Relaxed point defects in V4SiC2 (Cmcm)

Each is one defect in a periodic cell, named by the atoms that it adds and removes. Nearby atoms may have rearranged, and its site needn't be the most stable one. Unless it was free, the lattice is the bulk crystal's, which may come from another functional.

One interstitial Fe atom (C20FeSi10V40), relaxed in r2SCAN with the lattice free:
71
Lattice="7.594 -4.9062 -0.0059 7.5929 4.9044 0.0399 0.0232 0.0472 10.3765" pbc="T T T"
V 6.064 -0.007 0.042
C 10.676 -1.269 0.649
C 9.153 3.532 0.614
C 6.031 3.562 0.599
C 4.582 -1.354 0.651
C 7.578 -1.282 0.663
V 6.115 -2.608 1.128
Fe 0.916 0.348 1.111
V 4.549 2.329 1.145
V 7.584 2.332 1.108
V 10.666 2.27 1.136
V 9.136 -2.377 1.175
V 4.537 -0.775 2.598
V 13.765 -0.777 2.576
V 7.589 -0.74 2.621
V 10.672 -0.717 2.625
Si 2.88 1.026 2.617
Si 6.067 1.092 2.606
Si 9.12 1.11 2.627
Si 12.217 1.079 2.647
V 9.238 3.769 2.685
Si 7.678 -3.751 2.873
V 6.07 -2.482 4.102
V 7.596 2.321 4.121
V 10.668 2.297 4.142
V 4.556 2.352 4.068
V 9.145 -2.408 4.159
C 4.542 -1.285 4.565
C 10.693 -1.259 4.581
C 7.59 -1.242 4.596
C 6.09 3.601 4.554
C 9.119 3.566 4.67
V 7.617 -4.864 5.21
V 3.012 0.031 5.191
V 6.067 0.041 5.216
V 9.128 0.049 5.247
V 12.198 0.026 5.214
C 6.098 -3.51 5.792
C 9.121 -3.518 5.842
C 4.543 1.362 5.823
C 10.663 1.345 5.884
C 7.595 1.35 5.86
V 4.559 -2.276 6.317
V 7.603 -2.26 6.33
V 10.658 -2.278 6.325
V 6.065 2.591 6.302
V 9.133 2.567 6.347
Si 7.579 3.861 7.716
Si 3.033 -1.005 7.768
Si 6.077 -1.025 7.791
Si 9.134 -1.034 7.811
Si 12.185 -1.031 7.789
V 4.551 0.842 7.787
V 7.598 0.816 7.803
V 10.663 0.812 7.811
V 1.508 0.876 7.816
V 13.65 0.92 7.767
V 4.564 -2.27 9.249
V 6.078 2.562 9.238
V 9.128 2.617 9.244
V 10.635 -2.285 9.292
V 7.618 -2.243 9.289
C 6.056 -3.501 9.703
C 7.609 1.367 9.748
C 10.655 1.377 9.746
C 9.107 -3.537 9.826
C 4.554 1.358 9.766
V 14.933 -0.086 9.93
V 3.141 0.008 10.341
V 12.162 0.036 10.375
V 9.143 0.089 10.357
